Relaxed surfaces of InSb2Te (P4/mmm)

Miller indices refer to the conventional cell with roughly a = 4.5 Å, c = 6.1 Å. A slab's termination, or an adsorbate's site, needn't be the most stable one. Unless it was free, the lattice is the bulk crystal's, which may come from another functional.

A (100) slab (4 In, 8 Sb and 4 Te atoms), relaxed in RPBE with the first 4 atoms held:
16
Lattice="4.4845 0 0 0 12.4641 0 0 0 23.309" pbc="T T F"
Te 2.242 0 11.655
Sb 2.242 3.116 11.655
Te 2.242 6.232 11.655
Sb 2.242 9.348 11.655
Te 2.242 6.087 6.894
Sb 2.242 8.923 7.096
In 0 6.002 8.947
Sb 0 9.051 9.037
In 0 12.317 9.489
Sb 0 3.129 9.729
Sb 0 9.361 13.58
In 0 6.085 13.82
Sb 0 2.819 14.272
In 0 12.234 14.362
Sb 2.242 2.691 16.213
Te 2.242 12.319 16.415

A (100) slab with H added as an adsorbate (1 H, 8 In, 16 Sb and 8 Te atoms), relaxed in RPBE with the first 20 atoms held:
33
Lattice="8.969 0 0 0 12.4641 0 0 0 23.309" pbc="T T F"
Te 2.242 6.087 5.644
Te 6.727 6.087 5.644
Sb 2.242 8.923 5.846
Sb 6.727 8.923 5.846
In 0 6.002 7.697
In 4.484 6.002 7.697
Sb 0 9.051 7.787
Sb 4.484 9.051 7.787
In 0 12.317 8.239
In 4.484 12.317 8.239
Sb 0 3.129 8.479
Sb 4.484 3.129 8.479
Te 2.242 0 10.404
Te 6.727 0 10.404
Sb 2.242 3.116 10.404
Sb 6.727 3.116 10.404
Te 2.242 6.232 10.404
Te 6.727 6.232 10.404
Sb 2.242 9.348 10.404
Sb 6.727 9.348 10.404
Sb 0 9.239 12.293
Sb 4.484 9.361 12.322
In 0 6.128 12.475
In 4.484 6.106 12.568
H 0 1.107 12.817
Sb 4.484 2.873 13.017
In 4.484 12.281 12.964
Sb 0 3.077 13.052
In 0 11.838 13.587
Sb 2.259 2.771 14.964
Sb 6.71 2.771 14.964
Te 2.324 12.385 15.253
Te 6.645 12.385 15.253

A (100) slab (8 In, 16 Sb and 8 Te atoms), relaxed in RPBE with the first 20 atoms held:
32
Lattice="8.969 0 0 0 12.4641 0 0 0 23.309" pbc="T T F"
Te 2.242 6.087 5.644
Te 6.727 6.087 5.644
Sb 2.242 8.923 5.846
Sb 6.727 8.923 5.846
In 0 6.002 7.697
In 4.484 6.002 7.697
Sb 0 9.051 7.787
Sb 4.484 9.051 7.787
In 0 12.317 8.239
In 4.484 12.317 8.239
Sb 0 3.129 8.479
Sb 4.484 3.129 8.479
Te 2.242 0 10.404
Te 6.727 0 10.404
Sb 2.242 3.116 10.404
Sb 6.727 3.116 10.404
Te 2.242 6.232 10.404
Te 6.727 6.232 10.404
Sb 2.242 9.348 10.404
Sb 6.727 9.348 10.404
Sb 0 9.349 12.324
Sb 4.484 9.345 12.322
In 4.484 6.069 12.545
In 0 6.062 12.558
Sb 0 2.806 13.025
Sb 4.484 2.817 13.027
In 0 12.216 13.112
In 4.484 12.222 13.097
Sb 2.242 2.689 14.96
Sb 6.727 2.689 14.96
Te 2.247 12.316 15.152
Te 6.722 12.316 15.152

A (100) slab with O added as an adsorbate (8 In, 1 O, 16 Sb and 8 Te atoms), relaxed in RPBE with the first 20 atoms held:
33
Lattice="8.969 0 0 0 12.4641 0 0 0 23.309" pbc="T T F"
Te 2.242 6.087 5.644
Te 6.727 6.087 5.644
Sb 2.242 8.923 5.846
Sb 6.727 8.923 5.846
In 0 6.002 7.697
In 4.484 6.002 7.697
Sb 0 9.051 7.787
Sb 4.484 9.051 7.787
In 0 12.317 8.239
In 4.484 12.317 8.239
Sb 0 3.129 8.479
Sb 4.484 3.129 8.479
Te 2.242 0 10.404
Te 6.727 0 10.404
Sb 2.242 3.116 10.404
Sb 6.727 3.116 10.404
Te 2.242 6.232 10.404
Te 6.727 6.232 10.404
Sb 2.242 9.348 10.404
Sb 6.727 9.348 10.404
Sb 4.493 9.288 12.326
Sb 8.957 9.278 12.322
In 0.275 6.158 12.585
In 4.186 6.175 12.607
Sb 4.504 3.184 13.078
Sb 8.945 3.17 13.078
In 0.124 12.231 13.157
In 4.299 12.242 13.155
O 2.229 5.86 13.854
Sb 2.236 4.036 14.771
Te 6.704 0.109 14.993
Sb 6.724 2.945 14.997
Te 2.211 0.118 15.08

A (100) slab with CO added as an adsorbate (1 C, 8 In, 1 O, 16 Sb and 8 Te atoms), relaxed in RPBE with the first 20 atoms held:
34
Lattice="8.969 0 0 0 12.4641 0 0 0 23.309" pbc="T T F"
Te 2.242 6.087 5.644
Te 6.727 6.087 5.644
Sb 2.242 8.923 5.846
Sb 6.727 8.923 5.846
In 0 6.002 7.697
In 4.484 6.002 7.697
Sb 0 9.051 7.787
Sb 4.484 9.051 7.787
In 0 12.317 8.239
In 4.484 12.317 8.239
Sb 0 3.129 8.479
Sb 4.484 3.129 8.479
Te 2.242 0 10.404
Te 6.727 0 10.404
Sb 2.242 3.116 10.404
Sb 6.727 3.116 10.404
Te 2.242 6.232 10.404
Te 6.727 6.232 10.404
Sb 2.242 9.348 10.404
Sb 6.727 9.348 10.404
Sb 0 9.355 12.325
Sb 4.485 9.355 12.325
In 0 6.085 12.547
In 4.485 6.082 12.544
Sb 0 2.842 13.024
Sb 4.483 2.84 13.023
In 4.485 12.238 13.098
In 8.968 12.238 13.097
Sb 2.242 2.704 14.959
Sb 6.726 2.708 14.957
Te 2.241 12.332 15.148
Te 6.726 12.336 15.15
C 2.452 7.301 16.66
O 2.823 7.686 17.666
